Relaxed surfaces of PtNiGe2 (P21/m)

Miller indices refer to the conventional cell with roughly a = 5.5 Å, b = 3.6 Å, c = 6.0 Å, beta = 90.3°. A slab's termination, or an adsorbate's site, needn't be the most stable one. Unless it was free, the lattice is the bulk crystal's, which may come from another functional.

A (011) slab (16 Ge, 8 Ni and 8 Pt atoms), relaxed in r2SCAN:
32
Lattice="5.4587 0 0 -0.0044 7.0514 0 0 0 25.6078" pbc="T T F"
Ge 3.617 0.738 7.126
Ge 4.336 4.271 7.224
Pt 5.396 2.206 8.136
Ni 2.726 5.711 8.197
Pt 5.378 6.349 8.249
Ni 2.773 2.851 8.43
Ge 1.753 0.761 9.063
Ge 1.071 4.288 9.083
Ge 3.742 6.09 10.236
Ge 4.274 2.586 10.293
Ni 2.685 4.085 11.1
Pt 0.013 0.565 11.158
Ni 2.729 1.066 11.352
Pt 0.001 4.59 11.39
Ge 1.185 2.559 12.273
Ge 1.772 6.102 12.298
Ge 4.27 0.809 13.335
Ge 3.677 4.317 13.31
Pt 5.449 5.829 14.218
Ni 2.725 2.302 14.256
Pt 5.442 2.803 14.45
Ni 2.764 6.334 14.508
Ge 1.18 0.782 15.314
Ge 1.708 4.329 15.372
Ge 3.701 2.607 16.545
Ge 4.378 6.132 16.525
Ni 2.681 0.517 17.178
Pt 0.072 4.07 17.359
Ni 2.724 4.708 17.411
Pt 0.058 1.162 17.472
Ge 1.114 6.148 18.384
Ge 1.838 2.63 18.482

A (11-1) slab (16 Ge, 8 Ni and 8 Pt atoms), relaxed in r2SCAN:
32
Lattice="6.5409 0 0 -1.9891 6.765 0 0 0 24.7282" pbc="T T F"
Ge 0.221 3.91 7.871
Ni 2.437 4.401 7.892
Ge 1.939 0.641 8.248
Ge 2.473 6.614 8.151
Pt 4.887 5.51 8.351
Pt -0.444 1.603 8.469
Ge 4.111 3.068 8.66
Ni 1.788 2.694 9.583
Ni 0.791 5.472 9.769
Ge -1.495 5.131 10.743
Pt 3.056 6.686 10.867
Ge 2.575 0.786 10.982
Ge -0.02 1.936 10.952
Pt 4.074 2.792 11.198
Ge 2.109 4.351 11.346
Ni -0.17 3.965 12.263
Ni 0.755 0.043 12.465
Ge 3.027 6.422 13.383
Pt 3.052 1.216 13.53
Ge 4.551 3.222 13.747
Ge 0.604 2.072 13.777
Pt 2.08 4.086 13.862
Ge 0.091 5.641 13.985
Ni 4.345 5.301 14.959
Ni 5.337 1.314 15.145
Ge 3.015 0.94 16.068
Pt 1.028 2.405 16.26
Pt 0.249 5.263 16.377
Ge 5.186 3.367 16.48
Ge 2.663 4.159 16.577
Ni 2.7 6.372 16.836
Ge 0.364 0.098 16.857

A (001) slab (12 Ge, 6 Ni and 6 Pt atoms), relaxed in r2SCAN:
24
Lattice="3.6037 0 0 0 5.4587 0 0 0 31.3335" pbc="T T F"
Ge 2.703 1.814 7.2
Pt 0.901 0.129 7.946
Ni 0.901 2.766 8.469
Ge 2.703 4.272 9.005
Ge 0.901 1.206 10.181
Ni 2.703 2.735 10.797
Pt 2.703 0.003 11.42
Ge 0.901 3.69 12.09
Ge 2.703 1.78 13.165
Pt 0.901 5.455 13.858
Ni 0.901 2.751 14.466
Ge 2.703 4.304 15.163
Ge 0.901 1.15 16.171
Ni 2.703 2.703 16.868
Pt 2.703 0 17.475
Ge 0.901 3.674 18.168
Ge 2.703 1.765 19.244
Pt 0.901 5.452 19.914
Ni 0.901 2.72 20.537
Ge 2.703 4.248 21.153
Ge 0.901 1.182 22.328
Ni 2.703 2.688 22.865
Pt 2.703 5.326 23.387
Ge 0.901 3.641 24.134

A (101) slab (12 Ge, 6 Ni and 6 Pt atoms), relaxed in r2SCAN:
24
Lattice="3.6037 0 0 0 8.1597 0 0 0 25.6923" pbc="T T F"
Ge 0.901 7.249 7.211
Ge 0.901 2.64 7.811
Pt 2.703 0.876 7.991
Ni 0.901 4.951 8.249
Ni 2.703 3.189 9.557
Ge 2.703 5.527 9.625
Pt 0.901 7.286 9.719
Ge 2.703 0.851 10.436
Ge 0.901 2.91 11.115
Ni 0.901 0.511 12.051
Pt 2.703 4.57 12.069
Ge 0.901 6.313 12.06
Ge 2.703 0.997 13.632
Pt 0.901 2.74 13.624
Ni 2.703 6.798 13.641
Ge 2.703 4.399 14.577
Ge 0.901 6.459 15.256
Pt 2.703 0.024 15.973
Ge 0.901 1.783 16.067
Ni 0.901 4.12 16.136
Ni 2.703 2.358 17.443
Pt 0.901 6.434 17.701
Ge 2.703 4.669 17.881
Ge 2.703 0.06 18.482
